Relaxed structures from a DFT study of the reaction Si-N + H2 → Si-H + H-N of one molecule with one Si-N bond in hydrogenated amorphous silicon carbonitride (SiCN:H) with 39% H (modelled as Si36N22C28H54)

They can include metastable forms, forms that only their symmetry keeps from distorting, and reference structures, such as a clean host or a free molecule. Many lattices were held, and may come from another functional. Learned potentials proposed many of the starting structures, and made any amorphous part.

A cell of the film with the gas or its products, at a minimum along the reaction's path (28 C, 56 H, 22 N and 36 Si atoms), relaxed in r2SCAN+rVV10:
142
Lattice="11.2505 -0.0813 -0.3651 -0.0861 11.3931 0.3412 -0.3669 0.3356 11.7494" pbc="T T T"
Si 7.019 0.428 -0.098
C 9.487 3.914 0.039
H 9.2 2.854 0.052
Si 10.944 8.076 0.109
H 3.535 0.847 0.209
H 6.003 1.448 0.284
H 0.136 5.919 0.284
Si 3.984 6.362 0.326
Si 2.503 8.72 0.338
Si 5.406 9.034 0.358
H 9.234 9.633 0.439
N 9.447 8.672 0.679
Si 8.13 7.542 0.916
N 0.97 9.309 0.85
N 2.596 7.143 1.018
H 9.61 4.242 1.072
N -0.037 6.518 1.092
H 6.017 5.238 1.24
N 3.896 9.462 1.151
C 6.59 8.383 1.631
C 5.157 5.744 1.693
H 8.828 11.192 1.689
C 7.749 11.337 1.826
H 9.637 6.25 2.029
Si 1.33 6.737 2.127
H 7.745 0.805 2.16
H 4.595 4.978 2.246
N 8.703 6.596 2.27
H 7.12 3.045 2.47
Si 0.906 9.593 2.542
H 7.372 3.738 2.581
Si 7.085 9.834 2.749
Si 5.72 7.137 2.837
H 9.308 9.384 2.781
H -0.085 10.661 2.772
Si 3.924 9.358 2.926
H 10.966 4.681 2.981
N 0.524 8.003 3.102
N 2.12 5.724 3.249
H 2.001 1.159 3.251
H 4.157 3.022 3.361
N 2.384 9.971 3.375
H 5.267 11.402 3.366
H 9.666 1.089 3.534
H 9.392 4.183 3.58
H 1.76 4.855 3.64
N 4.198 7.713 3.58
C 8.62 9.257 3.637
C 5.419 10.327 3.551
C 10.458 4.237 3.838
Si 8.572 7.391 3.841
H 10.816 3.212 3.946
N 6.889 7.023 4.143
C 1.854 0.951 4.315
H 5.292 2.088 4.366
C 4.431 2.77 4.395
Si 3.05 6.655 4.418
C 9.336 0.68 4.495
H 8.278 0.941 4.63
H 0.852 1.316 4.569
H 6.055 4.949 4.573
H 5.451 10.198 4.643
Si 0.308 8.032 4.814
Si 9.515 10.22 4.932
Si 1.789 10.544 4.917
H 6.506 6.981 5.082
C 10.011 7.017 5.103
H 9.894 1.193 5.289
Si 2.984 2.024 5.28
Si 4.967 4.312 5.324
C 0.078 9.865 5.312
Si 10.518 5.236 5.414
N 1.898 7.538 5.383
N 1.906 3.331 5.531
N 3.641 5.459 5.55
H 0.989 2.983 5.801
H 8.274 4.581 6.1
Si 2.312 4.686 6.476
C 9.27 4.518 6.563
H 7.9 9.317 6.55
C 8.981 9.533 6.599
C 2.425 10.052 6.6
H 9.486 3.454 6.749
N 0.75 5.327 6.705
H 5.021 10.763 6.711
N 3.542 1.414 6.844
H 6.405 3.003 6.756
Si 9.885 7.885 6.83
C 5.581 3.701 6.991
Si 2.111 8.152 6.978
H 6.772 6.086 7.058
Si 0.62 10.054 7.132
Si 3.721 11.06 7.391
H 0.673 6.022 7.453
H 8.909 0.623 7.556
H 4.253 7.524 7.626
Si 4.215 2.74 7.834
C 0.42 8.289 7.793
H 6.386 8.426 7.944
C 3.022 4.201 8.128
Si 6.347 5.049 8.056
N 9.017 7.077 8.139
Si 9.3 10.613 8.084
Si 9.242 5.332 8.233
C 3.311 7.488 8.194
H 6.397 11.221 8.432
H 2.139 3.855 8.692
C -0.078 10.739 8.729
H 0.332 0.302 8.812
H 10.532 5.042 8.934
N 6.039 8.635 8.88
H 6.036 1.818 9.011
N 3.806 10.513 9.038
H 7.987 3.477 9.086
C 7.814 4.564 9.107
Si 3.591 5.752 9.059
N 5.327 5.873 9.189
C 4.98 1.913 9.295
Si 3.498 8.812 9.546
Si 0.443 9.025 9.51
C 8.421 9.84 9.534
Si 6.609 10.188 9.476
Si 8.854 7.985 9.659
Si 4.319 0.282 9.928
Si 5.923 7.305 10.008
H 4.954 2.613 10.14
N 10.523 8.194 10.17
H 2.468 1.757 10.435
N 1.965 9.004 10.357
H 8.937 10.322 10.372
H 7.635 1.429 10.744
C 2.977 5.465 10.815
Si 7.735 5.13 10.886
H 1.879 5.456 10.859
C 7.63 7.045 10.881
C 2.861 0.871 10.954
H 3.305 4.434 11.018
C 4.511 8.004 10.982
C 5.715 10.776 11.061
H 10.084 4.316 11.275
H 1.948 11.56 11.399
H 6.491 4.622 11.522

A cell of the film after the reaction (28 C, 56 H, 22 N and 36 Si atoms), relaxed in r2SCAN+rVV10:
142
Lattice="11.2505 -0.0813 -0.3651 -0.0861 11.3931 0.3412 -0.3669 0.3356 11.7494" pbc="T T T"
Si 7.01 0.389 -0.089
C 9.373 3.913 0.04
H 9.056 2.863 0.099
Si 10.897 7.995 0.112
H 3.533 0.806 0.249
H 6 1.406 0.317
H 0.146 5.83 0.314
Si 3.98 6.31 0.33
Si 2.483 8.676 0.351
Si 5.407 8.974 0.375
H 9.037 9.349 0.393
N 9.37 8.448 0.725
Si 7.998 7.248 0.891
N 0.933 9.24 0.859
N 2.592 7.097 1.023
H 9.533 4.275 1.055
H 7.319 5.913 1.122
N -0.022 6.45 1.106
N 3.885 9.41 1.158
H 5.74 4.915 1.465
H 8.833 11.071 1.626
C 6.579 8.318 1.668
C 5.004 5.649 1.792
C 7.768 11.269 1.808
Si 1.338 6.698 2.138
H 7.825 0.735 2.151
H 9.976 6.64 2.215
H 4.232 5.123 2.373
N 8.982 6.62 2.466
Si 0.886 9.548 2.544
H 8.725 5.639 2.575
Si 7.074 9.788 2.74
Si 5.7 7.074 2.842
H 9.288 9.316 2.799
H -0.106 10.613 2.78
Si 3.918 9.318 2.931
H 10.885 4.677 2.955
N 0.511 7.958 3.122
H 2.011 1.133 3.248
N 2.093 5.699 3.289
H 5.257 11.373 3.342
H 4.128 2.982 3.354
N 2.37 9.927 3.374
H 9.691 1.086 3.539
C 5.411 10.302 3.543
N 4.196 7.68 3.609
H 9.405 4.01 3.666
H 1.751 4.816 3.661
C 8.61 9.262 3.672
C 10.469 4.213 3.851
H 10.946 3.238 3.963
Si 8.587 7.45 4
N 6.931 6.924 4.126
C 1.85 0.922 4.31
H 5.265 2.043 4.352
C 4.406 2.728 4.385
Si 3.043 6.629 4.442
C 9.356 0.689 4.503
H 6.038 4.867 4.55
H 8.297 0.949 4.631
H 0.843 1.281 4.552
H 5.447 10.189 4.637
Si 0.319 8.02 4.839
Si 1.792 10.517 4.916
H 6.584 6.635 5.036
Si 9.528 10.23 4.953
C 10.028 7.02 5.168
H 9.91 1.208 5.296
Si 2.971 1.988 5.288
Si 4.946 4.259 5.318
C 0.082 9.851 5.327
Si 10.523 5.227 5.43
N 1.899 7.52 5.405
N 1.891 3.294 5.55
N 3.636 5.419 5.556
H 0.99 2.934 5.86
H 8.286 4.516 6.099
Si 2.308 4.652 6.486
C 9.284 4.48 6.558
H 7.92 9.311 6.58
C 9 9.537 6.618
C 2.433 10.035 6.601
H 6.387 2.949 6.748
N 0.755 5.314 6.71
H 5.029 10.743 6.743
H 9.525 3.423 6.753
N 3.532 1.385 6.852
Si 9.917 7.888 6.859
C 5.568 3.655 6.979
H 6.773 6.037 7
Si 2.115 8.144 6.996
Si 0.633 10.05 7.153
H 0.687 6.02 7.45
Si 3.721 11.037 7.409
H 8.923 0.629 7.569
H 4.239 7.494 7.627
Si 4.205 2.708 7.843
C 0.436 8.289 7.817
H 6.26 8.487 7.898
Si 6.34 5.017 8.016
C 3.012 4.168 8.133
N 9.03 7.053 8.106
Si 9.309 10.618 8.107
Si 9.236 5.309 8.221
C 3.302 7.466 8.202
H 6.391 11.236 8.465
H 2.131 3.822 8.699
H 0.346 0.292 8.842
C -0.068 10.732 8.754
H 10.517 5.02 8.94
N 5.974 8.66 8.862
H 6.018 1.802 9.048
H 7.979 3.438 9.033
Si 3.586 5.724 9.049
C 7.802 4.523 9.064
N 5.317 5.862 9.123
N 3.773 10.498 9.057
C 4.958 1.889 9.317
Si 0.445 9.01 9.535
C 8.413 9.825 9.533
Si 6.598 10.179 9.487
Si 8.842 7.962 9.616
Si 3.506 8.783 9.559
Si 5.923 7.288 9.95
H 4.917 2.594 10.159
N 10.506 8.166 10.167
Si 4.216 11.646 10.295
N 1.967 8.969 10.375
H 8.921 10.275 10.396
H 2.456 1.73 10.484
H 7.609 1.4 10.743
C 7.628 7.032 10.718
Si 7.661 5.133 10.823
H 1.884 5.404 10.848
C 2.982 5.423 10.807
C 2.852 0.839 10.994
H 3.317 4.393 11.004
C 4.522 7.947 10.988
C 5.701 10.736 11.079
H 9.97 4.261 11.269
H 6.378 4.654 11.401
H 1.94 11.528 11.438

A cell of the film with the gas or its products, at a minimum along the reaction's path (28 C, 56 H, 22 N and 36 Si atoms), relaxed in r2SCAN+rVV10:
142
Lattice="11.5693 0.2679 -0.4327 0.2692 11.4984 0.0281 -0.4302 0.0328 11.6362" pbc="T T T"
C 7.806 11.051 0.105
Si 8.749 0.967 0.305
H 8.204 3.38 0.271
C 5.309 6.872 0.321
N 4.893 2.966 0.385
H 0.33 3.44 0.558
H 0.422 5.342 0.595
H 11.352 8.436 0.712
H 3.495 9.719 0.695
C 0.117 2.395 0.77
Si 3.346 3.655 0.94
C 7.947 2.576 0.98
H 10.952 2.686 1.14
Si 3.608 6.767 1.071
H 6.08 6.797 1.096
C 0.666 8.818 1.118
H 4.716 10.799 1.07
C 4.984 0.234 1.231
Si 1.698 1.487 1.182
Si 0.283 10.649 1.187
C 10.102 0.271 1.545
Si 6.208 3.059 1.549
Si 6.911 11.003 1.807
N 1.718 11.397 1.836
H 10.644 1.165 1.884
H 8.515 2.829 1.894
H 6.363 4.491 1.928
C 3.293 5.173 1.956
C 2.836 2.382 2.265
H 3.996 8.891 2.302
H 11.495 6.836 2.412
C 3.4 7.989 2.487
Si 4.243 1.222 2.599
H 4.21 5.023 2.555
Si 1.587 8.406 2.702
N 6.209 9.753 2.843
N 7.721 0.338 2.956
N 5.651 2.188 2.97
H 6.803 8.966 3.11
Si 9.616 11.233 3.219
H 9.563 9.745 3.288
Si 2.047 5.438 3.424
C 0.842 6.852 3.373
Si 2.048 11.289 3.515
H 5.562 6.709 3.661
N 1.392 9.733 3.814
Si 2.017 2.613 3.903
N 1.07 4.064 3.904
C 3.851 11.543 3.932
Si 6.805 1.399 3.99
Si 4.229 7.275 4.036
N 0.969 1.217 4.133
Si 5.273 10.336 4.241
H 7.249 3.575 4.267
H 0.567 6.982 4.43
N 3.268 5.869 4.646
N 7.655 2.722 4.652
H 10.695 5.672 4.678
H 1.105 9.449 4.737
N 10.47 11.679 4.786
Si 11.305 1.535 4.896
N 10.429 3.038 4.91
H 5.378 4.368 4.98
C 5.842 0.336 5.161
Si -0.089 4.167 5.241
C 4.677 8.755 5.168
H 9.477 8.593 5.253
C 3.157 2.727 5.439
Si 4.093 1.019 5.463
Si 3.992 4.489 5.501
H 8.498 5.541 5.528
Si 8.888 3.086 5.786
H 3.799 9.051 5.76
H 5.442 8.416 5.885
H 8.278 9.712 5.923
H 6.444 0.176 6.064
C 9.27 9.273 6.086
H 1.466 10.095 6.228
Si 10.592 10.583 6.226
H 0.732 8.472 6.311
C 8.589 4.835 6.361
N 0.867 4.16 6.688
N 0.668 1.397 6.796
H 1.421 5.008 6.822
C 0.729 9.476 6.76
Si 1.836 2.728 6.872
H 7.649 4.864 6.925
N 3.744 0.24 6.952
H 9.386 5.196 7.021
H 9.231 8.675 7.003
H 4.432 10.809 7.009
N 8.462 2.057 7.177
N 3.994 4.895 7.181
H 7.501 2.398 7.321
H 4.117 5.868 7.445
C 10.566 11.454 7.915
H 5.433 2.865 7.988
H 7.115 10.96 7.96
H 2.823 8.598 8.307
Si 0.265 0.791 8.351
Si 8.745 0.878 8.418
Si 4.245 3.687 8.391
Si 1.604 9.456 8.409
Si 3.23 0.733 8.502
C 2.747 2.567 8.485
H 0.657 6.007 8.722
N 7.689 11.286 8.734
H 11.159 4.958 8.806
C 1.987 11.216 8.895
H 10.793 6.652 9.239
H 9.208 8.569 9.181
H 5.51 1.071 9.326
Si 10.843 10.305 9.439
N 0.121 2.118 9.529
C 0.025 5.649 9.54
H 4.56 4.365 9.662
N 0.556 8.837 9.677
C 4.605 0.656 9.776
H 8.309 5.487 9.859
H 6.592 9.231 9.858
C 9.34 9.318 9.977
H 5.105 11.096 9.999
Si 1.717 2.645 10.055
H 8.449 2.611 10.085
Si 7.71 10.187 10.115
C 8.93 1.624 10.176
H 7.684 5.728 10.186
Si 10.731 1.785 10.442
H 3.515 9.414 10.642
Si 1.844 11.217 10.725
H 9.601 8.753 10.877
N 1.936 4.023 11.119
Si 0.986 5.482 11.113
C -0.019 11.24 11.09
H 5.033 6.09 11.24
Si 1.306 8.47 11.238
C 2.246 1.329 11.259
C 2.694 9.679 11.317
H 6.549 11.635 11.267
Si 4.083 1.349 11.438
N 1.945 6.881 11.441
H 5.021 7.854 11.431

A cell of the film after the reaction (28 C, 56 H, 22 N and 36 Si atoms), relaxed in r2SCAN+rVV10:
142
Lattice="11.5693 0.2679 -0.4327 0.2692 11.4984 0.0281 -0.4302 0.0328 11.6362" pbc="T T T"
C 7.921 11.18 0.096
H 5.536 8.031 0.206
Si 8.845 1.111 0.303
H 8.284 3.521 0.269
H 0.469 5.29 0.447
C 5.28 6.984 0.411
H 0.479 3.496 0.489
C 0.293 2.448 0.701
N 5.117 3.688 0.711
H 3.534 9.781 0.661
H 11.312 8.571 0.794
C 8.068 2.731 1.009
Si 3.414 3.845 1.005
Si 1.874 1.529 1.085
H 11.176 2.725 1.112
H 6.025 6.59 1.111
Si 3.561 6.876 1.132
C 5.08 0.281 1.154
C 0.659 8.904 1.183
Si 0.352 10.753 1.175
H 4.749 10.86 1.198
C 10.192 0.407 1.544
Si 6.423 3.304 1.783
Si 7.001 11.073 1.776
N 1.814 11.476 1.791
H 10.738 1.289 1.906
H 8.733 2.983 1.856
C 3.165 5.322 2.036
C 2.954 2.47 2.2
H 3.964 9.007 2.353
Si 4.368 1.318 2.495
H 6.854 4.56 2.478
H 11.465 6.956 2.546
C 3.38 8.099 2.546
H 4.104 5.153 2.598
Si 1.578 8.508 2.79
N 6.305 9.809 2.808
N 7.791 0.401 2.952
N 5.745 2.254 2.986
H 6.919 9.044 3.094
H 9.671 9.823 3.209
Si 9.689 11.319 3.185
Si 2.019 5.564 3.521
C 0.811 6.977 3.506
Si 2.156 11.379 3.468
H 5.553 6.759 3.642
C 3.697 0.119 3.78
Si 2.089 2.694 3.85
N 1.112 4.128 3.926
N 1.494 9.852 3.907
Si 6.881 1.444 4.012
N 1.052 1.294 4.083
Si 4.247 7.346 4.064
H 7.389 3.619 4.224
Si 5.351 10.394 4.193
H 0.615 9.923 4.415
H 0.541 7.149 4.556
N 7.73 2.766 4.67
N 3.29 5.948 4.719
H 5.414 4.445 4.846
H 10.792 5.712 4.787
N 10.569 11.709 4.752
Si 11.396 1.575 4.866
N 10.502 3.074 4.924
C 4.73 8.839 5.148
C 5.898 0.385 5.159
Si -0.008 4.194 5.295
H 9.186 8.781 5.261
Si 4.138 1.057 5.366
C 3.233 2.77 5.381
Si 4.07 4.524 5.47
H 8.571 5.592 5.505
H 3.828 9.151 5.696
Si 8.962 3.139 5.796
H 8.12 10.103 5.762
H 5.474 8.525 5.897
H 1.157 9.207 5.969
C 9.017 9.536 6.037
H 6.438 0.224 6.097
Si 10.531 10.622 6.22
C 8.659 4.897 6.347
N 3.627 0.176 6.741
N 0.985 4.153 6.718
H 4.272 10.728 6.736
N 0.748 1.418 6.758
Si 1.95 2.716 6.841
C 0.467 9.196 6.816
H 7.709 4.92 6.897
H 1.522 5.01 6.862
H 0.069 8.168 6.866
H 9.442 5.272 7.015
H 8.816 9.005 6.974
N 8.517 2.129 7.183
N 4.195 4.799 7.173
H 7.55 2.461 7.309
H 4.376 5.744 7.496
H 5.588 2.663 7.929
H 7.327 10.932 7.942
C 10.583 11.517 7.898
H 2.744 8.543 8.239
Si 3.216 0.551 8.345
Si 0.304 0.816 8.302
Si 4.425 3.521 8.321
Si 8.8 0.969 8.434
C 2.899 2.456 8.433
Si 1.52 9.397 8.355
H 0.9 6.123 8.665
C 1.939 11.159 8.802
N 7.755 11.37 8.757
H -0.132 4.725 9.031
H 10.96 6.64 9.1
H 5.483 0.265 9.151
H 9.241 8.635 9.168
C 0.233 5.683 9.413
Si 10.864 10.363 9.435
N 0.254 2.151 9.49
H 4.787 4.214 9.58
H 4.725 10.383 9.603
C 4.775 11.474 9.566
N 0.536 8.855 9.711
H 6.665 9.302 9.924
Si 1.885 2.641 10.01
C 9.377 9.371 9.977
H 8.574 2.752 10.069
Si 7.777 10.266 10.139
C 9.022 1.751 10.169
Si 10.838 1.857 10.401
H 3.457 9.322 10.626
Si 1.876 11.216 10.642
H 5.076 2.1 10.686
H 9.655 8.79 10.861
Si 1.096 5.495 11.037
Si 4.231 0.954 11.096
N 2.122 4.064 11.067
H 4.924 6.46 11.107
C 0.028 11.3 11.065
H 6.414 0.281 11.209
C 2.402 1.298 11.161
Si 1.272 8.515 11.28
C 2.684 9.689 11.307
H 4.966 4.012 11.414
N 1.935 6.941 11.471

A cell of the film with the gas or its products, at a minimum along the reaction's path (28 C, 56 H, 22 N and 36 Si atoms), relaxed in r2SCAN+rVV10:
142
Lattice="11.5693 0.2679 -0.4327 0.2692 11.4984 0.0281 -0.4302 0.0328 11.6362" pbc="T T T"
C 7.882 11.14 0.113
Si 8.825 1.056 0.312
H 8.276 3.469 0.278
C 5.379 6.958 0.323
N 4.967 3.052 0.391
H 0.405 3.524 0.563
H 0.489 5.425 0.588
H 11.424 8.523 0.719
H 3.568 9.804 0.703
C 0.192 2.48 0.775
Si 3.42 3.741 0.945
C 8.022 2.664 0.987
H 11.027 2.771 1.145
Si 3.68 6.851 1.078
H 6.152 6.894 1.097
C 0.738 8.904 1.125
H 4.791 10.884 1.074
C 5.058 0.319 1.236
Si 1.773 1.571 1.188
Si 0.356 10.734 1.193
C 10.176 0.358 1.552
Si 6.281 3.145 1.557
Si 6.985 11.088 1.813
N 1.792 11.482 1.842
H 10.719 1.251 1.892
H 8.589 2.917 1.901
H 6.436 4.576 1.939
C 3.366 5.258 1.963
C 2.909 2.467 2.271
H 4.069 8.975 2.308
H 11.568 6.921 2.419
C 3.473 8.073 2.494
Si 4.317 1.306 2.604
H 4.282 5.107 2.561
Si 1.66 8.491 2.708
N 6.282 9.837 2.848
N 7.795 0.423 2.962
N 5.724 2.271 2.975
H 6.877 9.051 3.116
Si 9.69 11.318 3.225
H 9.637 9.83 3.291
Si 2.12 5.523 3.431
C 0.914 6.936 3.38
Si 2.122 11.373 3.521
H 5.635 6.794 3.672
N 1.465 9.817 3.82
C 3.655 0.129 3.91
Si 2.09 2.697 3.908
N 1.143 4.149 3.91
Si 6.878 1.482 3.995
Si 4.301 7.36 4.044
N 1.043 1.301 4.138
Si 5.346 10.42 4.245
H 7.325 3.659 4.269
H 0.64 7.066 4.436
N 7.729 2.806 4.655
H 10.766 5.755 4.687
N 3.34 5.954 4.653
H 1.181 9.533 4.745
N 10.276 0.263 4.764
Si 11.38 1.617 4.902
N 10.503 3.12 4.916
H 5.45 4.451 4.981
C 5.916 0.419 5.166
Si -0.016 4.251 5.247
H 9.546 8.687 5.246
C 4.749 8.841 5.174
C 3.231 2.811 5.444
Si 4.167 1.102 5.469
Si 4.066 4.572 5.506
H 8.553 5.619 5.532
Si 8.962 3.167 5.79
H 3.871 9.139 5.766
H 5.512 8.502 5.893
H 8.352 9.784 5.96
H 6.518 0.257 6.068
C 9.35 9.35 6.094
H 1.543 10.176 6.235
Si 10.668 10.665 6.233
H 0.808 8.553 6.321
C 8.651 4.913 6.364
N 0.941 4.242 6.693
N 0.743 1.479 6.802
H 1.494 5.091 6.829
C 0.806 9.558 6.768
Si 1.91 2.811 6.877
H 7.706 4.922 6.921
N 3.821 0.324 6.959
H 9.437 5.285 7.031
H 9.336 8.735 7.001
H 4.518 10.897 7.018
N 8.532 2.13 7.173
N 4.071 4.977 7.184
H 7.56 2.447 7.296
H 4.177 5.951 7.451
C 10.641 11.537 7.921
H 5.504 2.938 7.97
H 6.601 6.874 7.963
H 7.195 11.039 7.966
H 2.898 8.68 8.317
Si 0.341 0.873 8.357
Si 8.82 0.962 8.423
Si 4.325 3.764 8.389
Si 1.679 9.54 8.417
Si 3.305 0.816 8.508
C 2.822 2.651 8.49
H 6.465 7.404 8.471
H 0.742 6.113 8.724
N 7.764 11.37 8.741
H 11.258 5.043 8.786
C 2.062 11.3 8.902
H 10.865 6.725 9.234
H 9.276 8.657 9.183
H 5.586 1.153 9.332
Si 10.917 10.389 9.446
N 0.197 2.201 9.535
C 0.109 5.737 9.533
H 4.66 4.432 9.662
N 0.629 8.921 9.684
C 4.68 0.741 9.782
H 6.663 9.325 9.878
C 9.412 9.402 9.983
H 5.178 11.18 10.009
Si 1.793 2.73 10.06
H 8.526 2.698 10.088
Si 7.786 10.276 10.126
C 9.005 1.711 10.18
Si 10.806 1.869 10.447
H 3.588 9.498 10.65
Si 1.918 11.302 10.732
H 9.674 8.833 10.88
N 2.011 4.109 11.123
Si 1.06 5.567 11.113
C 0.054 11.325 11.096
H 6.356 0.224 11.245
H 5.107 6.173 11.246
Si 1.378 8.555 11.245
C 2.321 1.414 11.265
C 2.767 9.764 11.325
Si 4.157 1.435 11.444
H 5.083 7.938 11.427
N 2.015 6.966 11.451

A cell of the film with the gas or its products, at a minimum along the reaction's path (28 C, 56 H, 22 N and 36 Si atoms), relaxed in r2SCAN+rVV10:
142
Lattice="11.5693 0.2679 -0.4327 0.2692 11.4984 0.0281 -0.4302 0.0328 11.6362" pbc="T T T"
Si 8.715 9.245 -0.198
H 8.195 3.303 0.228
Si 8.74 0.892 0.273
C 5.324 6.903 0.287
C 7.912 10.848 0.294
N 4.93 2.992 0.389
H 0.334 3.471 0.522
H 0.392 5.394 0.459
H 11.4 8.47 0.642
H 3.531 9.764 0.661
C 0.131 2.427 0.751
C 7.941 2.51 0.948
Si 3.383 3.689 0.923
H 9.46 8.663 0.947
Si 3.635 6.805 1.046
H 10.986 2.722 1.14
H 6.105 6.884 1.053
C 0.709 8.856 1.077
H 4.785 10.825 1.071
C 5.042 0.268 1.231
Si 1.726 1.524 1.158
Si 0.309 10.676 1.166
C 10.121 0.283 1.53
Si 6.244 3.07 1.561
H 10.647 1.196 1.839
H 8.545 2.753 1.841
N 1.737 11.437 1.81
H 6.44 4.501 1.912
C 3.335 5.212 1.928
Si 6.941 11.04 1.892
C 2.869 2.413 2.241
H 4.03 8.928 2.276
H 11.527 6.877 2.364
H 4.253 5.072 2.526
C 3.428 8.03 2.463
Si 4.274 1.254 2.595
Si 1.613 8.447 2.665
N 6.216 9.787 2.889
N 7.762 0.382 3.019
N 5.684 2.221 2.999
H 6.799 8.99 3.148
Si 9.656 11.269 3.227
C 0.875 6.889 3.325
H 9.603 9.785 3.314
Si 2.086 5.481 3.376
Si 2.049 11.331 3.492
H 5.588 6.77 3.664
N 1.115 4.108 3.835
N 1.391 9.772 3.779
Si 2.043 2.65 3.87
C 3.841 11.577 3.913
Si 6.823 1.413 4.038
Si 4.243 7.319 4.021
N 0.984 1.264 4.107
Si 5.246 10.365 4.252
H 0.601 7.015 4.382
H 10.756 5.749 4.583
N 3.287 5.908 4.614
H 1.106 9.482 4.701
N 10.448 3.121 4.768
N 10.5 11.737 4.78
Si 11.311 1.611 4.862
N 7.635 2.665 4.869
H 6.917 3.396 4.934
H 5.39 4.421 4.979
C 5.808 0.343 5.139
Si -0.057 4.229 5.141
H 8.455 5.637 5.154
C 4.644 8.79 5.173
H 9.675 8.537 5.291
Si 4.087 1.055 5.442
C 3.169 2.772 5.416
Si 3.993 4.535 5.484
H 3.748 9.07 5.746
H 8.38 9.642 5.732
Si 8.976 3.257 5.756
H 5.397 8.457 5.904
H 6.405 0.193 6.033
C 9.366 9.271 6.043
C 8.595 5.058 6.073
H 1.533 10.135 6.207
Si 10.652 10.624 6.199
H 0.792 8.515 6.291
N 0.867 4.207 6.617
H 7.659 5.094 6.646
H 9.365 5.554 6.675
C 0.788 9.521 6.735
N 0.662 1.467 6.773
Si 1.841 2.783 6.843
H 1.399 5.064 6.775
N 3.754 0.291 6.942
H 9.256 8.74 6.996
H 4.422 10.851 6.99
N 3.977 4.954 7.158
H 7.82 10.915 7.29
N 9.098 2.555 7.351
H 4.058 5.932 7.418
H 5.432 2.935 7.922
H 9.767 3.134 7.873
C 10.6 11.48 7.891
H 6.534 0.541 7.963
N 7.743 11.665 7.963
Si 0.292 0.832 8.324
Si 8.87 1.091 8.282
H 2.845 8.64 8.323
Si 4.252 3.743 8.361
Si 1.626 9.503 8.4
Si 3.26 0.788 8.493
C 2.753 2.618 8.464
H 0.899 6.098 8.662
C 2.016 11.266 8.877
H -0.186 4.747 9.031
H 10.941 6.683 9.037
H 8.511 9.694 9.135
H 5.518 1.322 9.356
C 0.198 5.701 9.403
Si 10.835 10.348 9.421
N 0.132 2.151 9.529
H 4.582 4.406 9.638
H 9.525 8.338 9.601
N 0.565 8.886 9.66
C 4.678 0.743 9.753
C 9.283 9.382 9.854
H 5.314 11.213 9.904
Si 1.739 2.68 10.046
C 8.908 1.612 10.134
H 8.427 2.602 10.109
Si 10.729 1.801 10.438
H 3.554 9.48 10.603
Si 1.864 11.259 10.706
Si 1.031 5.525 11.047
N 1.966 4.058 11.106
H 7.201 8.312 11.128
C -0.003 11.273 11.071
C 2.286 1.362 11.241
H 5.061 6.093 11.242
Si 1.342 8.515 11.207
H 6.714 11.011 11.158
C 2.73 9.725 11.282
Si 4.133 1.376 11.437
N 1.973 6.922 11.418
H 5.01 7.86 11.352
